Relaxed surfaces of Mg2SiO4 (Pnma)

Miller indices refer to the conventional cell with roughly a = 10.2 Å, b = 6.0 Å, c = 4.7 Å. A slab's termination, or an adsorbate's site, needn't be the most stable one. Unless it was free, the lattice is the bulk crystal's, which may come from another functional.

A (100) slab (16 Mg, 32 O and 8 Si atoms), relaxed in r2SCAN+rVV10:
56
Lattice="4.7391 0 0 0 5.9464 0 0 0 34.0347" pbc="T T F"
Mg 2.568 1.487 7.542
O 3.411 3.128 7.718
O 3.411 5.791 7.718
Si 2.758 4.46 8.396
O 1.167 4.46 8.553
O 1.255 1.487 8.904
Mg 0.026 3.022 9.388
Mg 0.026 5.897 9.388
O 3.463 4.46 9.915
O 3.608 1.487 10.298
Si 1.999 1.487 10.411
O 1.296 0.189 11.095
O 1.296 2.784 11.095
Mg 2.34 4.46 11.644
Mg 4.678 1.487 12.221
O 3.664 3.164 12.815
O 3.664 5.756 12.815
O 1.253 4.46 13.549
Si 4.38 4.46 13.522
O 1.037 1.487 13.935
Mg 2.354 2.975 14.477
Mg 2.354 5.944 14.477
O 3.676 4.46 15.021
Si 0.336 1.487 15.436
O 3.461 1.487 15.407
O 1.049 0.19 16.14
O 1.049 2.783 16.14
Mg 0.027 4.46 16.746
Mg 2.397 1.487 17.288
O 3.419 3.163 17.895
O 3.419 5.757 17.895
O 1.092 4.46 18.628
Si 2.706 4.46 18.599
O 1.306 1.487 19.014
Mg 4.724 0.002 19.558
Mg 4.724 2.971 19.558
O 3.406 4.46 20.099
Si 2.01 1.487 20.513
O 3.623 1.487 20.486
O 1.295 0.191 21.22
O 1.295 2.783 21.22
Mg 2.309 4.46 21.814
Mg 4.71 1.487 22.391
O 3.665 3.162 22.94
O 3.665 5.757 22.94
Si 4.369 4.46 23.624
O 1.238 4.46 23.737
O 1.094 1.487 24.119
Mg 2.396 0.049 24.647
Mg 2.396 2.924 24.647
O 3.625 4.46 25.131
O 3.537 1.487 25.481
Si 0.388 1.487 25.639
O 1.041 0.155 26.316
O 1.041 2.818 26.316
Mg 0.198 4.46 26.493

A (121) slab (40 Mg, 80 O and 20 Si atoms), relaxed in r2SCAN+rVV10:
140
Lattice="11.1891 0 0 4.0145 10.4343 0 0 0 26.529" pbc="T T F"
O 4.086 3.934 7.194
O 7.653 0.371 7.462
O 10.263 1.464 7.508
O 4.443 1.26 7.649
O 12.168 7.666 7.835
O 6.742 8.231 7.942
Mg 8.029 9.825 8.039
O 9.488 8.642 8.091
Si 8.941 0.964 8.238
Si 3.949 2.712 8.206
Mg 5.52 4.798 8.19
Mg 6.338 1.576 8.326
Si 11.625 6.26 8.284
Mg 8.402 7.14 8.342
Mg 2.884 7.236 8.334
O 4.07 8.868 8.316
Mg 11.865 1.881 8.393
O 12.873 5.345 8.555
O 10.131 5.819 8.578
O 4.75 6.475 8.715
Mg 11.19 9.244 8.722
O 7.432 5.214 8.776
Si 5.378 8.037 8.758
O 8.212 2.304 9.006
O 2.512 2.51 9.021
Mg 9.266 3.945 9.11
O 5.236 3.101 9.262
O 13.091 10.375 9.556
O 11.051 3.276 9.683
O 6.296 0.427 9.976
O 7.649 10.148 9.973
O 0.547 0.855 10.148
Mg 1.733 4.211 10.234
Mg 14.78 9.51 10.244
Si 7.519 5.566 10.391
O 8.112 7.093 10.403
O 13.887 7.511 10.378
O 5.464 8.241 10.401
O 11.242 8.129 10.629
Si 4.946 0.218 10.812
Mg 2.46 1.209 10.76
Mg 8.02 1.21 10.769
Mg 4.435 6.503 10.798
Si 11.153 2.193 10.915
O 8.819 4.726 10.946
Mg 9.982 6.505 10.873
O 3.457 4.618 11.216
O 6.141 5.351 11.194
O 11.914 5.762 11.2
Si 12.526 7.31 11.214
Mg 5.278 3.363 11.305
Mg 7.178 8.63 11.404
O 4.339 1.595 11.512
O 9.77 1.985 11.712
O 1.285 2.694 11.74
O 7.039 2.62 12.056
O 9.036 9.621 12.079
O 14.825 9.577 12.335
O 6.294 10.311 12.394
O 7.712 0.209 12.583
Mg 8.851 3.624 12.725
Mg 10.785 8.855 12.746
Si 3.537 4.941 12.821
O 4.117 6.493 12.836
O 12.604 7.632 12.818
O 9.879 6.888 12.868
O 7.216 7.549 13.157
Si 4.927 10.079 13.215
Mg 4.014 0.608 13.265
Mg 9.609 0.608 13.265
Si 7.116 1.571 13.314
Mg 6.022 5.825 13.265
Mg 11.616 5.825 13.265
O 4.827 4.101 13.372
O 10.629 4.018 13.711
O 2.165 4.762 13.661
O 7.926 5.157 13.693
Si 8.506 6.709 13.708
Mg 1.258 2.795 13.783
Mg 3.192 8.026 13.804
O 11.506 1.007 13.946
O 5.75 1.339 14.135
O 8.408 2.073 14.194
O 3.007 2.029 14.45
O 5.004 9.03 14.473
O 10.759 8.956 14.789
O 13.462 9.665 14.817
O 7.705 10.055 15.017
Mg 4.865 3.02 15.125
Mg 6.765 8.288 15.224
Si 10.707 4.34 15.316
O 11.319 5.889 15.329
O 5.903 6.299 15.335
O 8.587 7.032 15.313
O 3.225 6.924 15.583
Si 12.079 9.457 15.614
Si 3.083 0.998 15.718
Mg 2.061 5.145 15.656
Mg 7.609 5.148 15.731
Mg 0.009 0.006 15.76
Mg 5.569 0.007 15.769
O 11.991 3.521 15.9
O 6.579 3.41 16.128
O 3.931 4.557 16.126
Si 4.524 6.084 16.138
O 9.345 4.139 16.151
Mg 8.453 2.14 16.285
Mg 10.31 7.439 16.295
O 7.482 0.361 16.381
O 1.733 0.788 16.553
O 4.394 1.502 16.556
O 12.182 8.374 16.846
O 10.141 1.275 16.973
O 6.808 8.549 17.267
Mg 13.967 7.705 17.419
O 9.531 9.14 17.508
O 3.831 9.346 17.523
Mg 12.043 2.406 17.807
Si 6.665 3.613 17.771
O 7.293 5.175 17.814
O 4.612 6.436 17.753
O 13.102 5.832 17.951
O 10.36 6.305 17.974
Mg 11.367 9.769 18.136
O 7.974 2.782 18.213
Mg 9.159 4.414 18.195
Mg 3.641 4.511 18.187
Si 11.607 5.391 18.245
Mg 5.705 10.074 18.203
Si 10.277 0.252 18.291
Mg 6.523 6.853 18.339
Si 8.094 8.938 18.323
O 2.555 3.008 18.438
Mg 4.014 1.825 18.491
O 5.301 3.419 18.587
O 11.065 3.985 18.694
O 7.601 10.39 18.88
O 12.969 10.186 19.021
O 0.375 0.845 19.067
O 7.958 7.716 19.335

A (100) slab (24 Mg, 48 O and 12 Si atoms), relaxed in r2SCAN+rVV10 with the first 34 atoms held:
84
Lattice="4.7391 0 0 0 5.9464 0 0 0 44.1605" pbc="T T F"
O 1.065 0.189 16.141
O 1.065 2.784 16.141
Mg 0.043 4.46 16.749
Mg 2.413 1.487 17.286
O 3.435 3.162 17.894
O 3.435 5.757 17.894
O 1.106 4.46 18.621
Si 2.721 4.46 18.598
O 1.315 1.487 19
Mg 0 0 19.549
Mg 0 2.973 19.549
O 3.424 4.46 20.097
Si 2.019 1.487 20.5
O 3.633 1.487 20.476
O 1.304 0.189 21.204
O 1.304 2.784 21.204
Mg 2.326 4.46 21.812
Mg 4.696 1.487 22.349
O 3.674 3.162 22.957
O 3.674 5.757 22.957
O 1.264 4.46 23.684
Si 4.388 4.46 23.66
O 1.055 1.487 24.063
Mg 2.37 0 24.612
Mg 2.37 2.973 24.612
O 3.685 4.46 25.16
O 3.475 1.487 25.539
Si 0.351 1.487 25.563
O 1.065 0.189 26.267
O 1.065 2.784 26.267
Mg 0.043 4.46 26.875
Mg 2.413 1.487 27.412
O 3.435 3.162 28.02
O 3.435 5.757 28.02
Mg 2.58 1.487 7.542
O 3.423 3.128 7.719
O 3.423 5.791 7.719
Si 2.77 4.46 8.396
O 1.179 4.46 8.553
O 1.268 1.487 8.905
Mg 0.039 3.022 9.388
Mg 0.039 5.898 9.388
O 3.476 4.46 9.915
O 3.621 1.487 10.299
Si 2.012 1.487 10.412
O 1.309 0.189 11.096
O 1.309 2.784 11.096
Mg 2.354 4.46 11.644
Mg 4.693 1.487 12.222
O 3.679 3.164 12.816
O 3.679 5.756 12.816
O 1.268 4.46 13.549
Si 4.395 4.46 13.522
O 1.053 1.487 13.937
Mg 2.37 2.975 14.477
Mg 2.37 5.944 14.477
O 3.692 4.46 15.022
Si 0.353 1.487 15.437
O 3.477 1.487 15.408
Si 2.722 4.46 28.723
O 1.108 4.46 28.753
O 1.322 1.487 29.139
Mg 0.001 0.002 29.684
Mg 0.001 2.971 29.684
O 3.422 4.46 30.224
Si 2.025 1.487 30.638
O 3.638 1.487 30.612
O 1.31 0.191 31.345
O 1.31 2.783 31.345
Mg 2.323 4.46 31.939
Mg 4.724 1.487 32.517
O 3.678 3.162 33.065
O 3.678 5.757 33.065
Si 4.382 4.46 33.749
O 1.251 4.46 33.861
O 1.106 1.487 34.245
Mg 2.408 0.049 34.773
Mg 2.408 2.924 34.773
O 3.637 4.46 35.256
O 3.549 1.487 35.608
Si 0.4 1.487 35.765
O 1.053 0.155 36.441
O 1.053 2.818 36.441
Mg 0.21 4.46 36.619
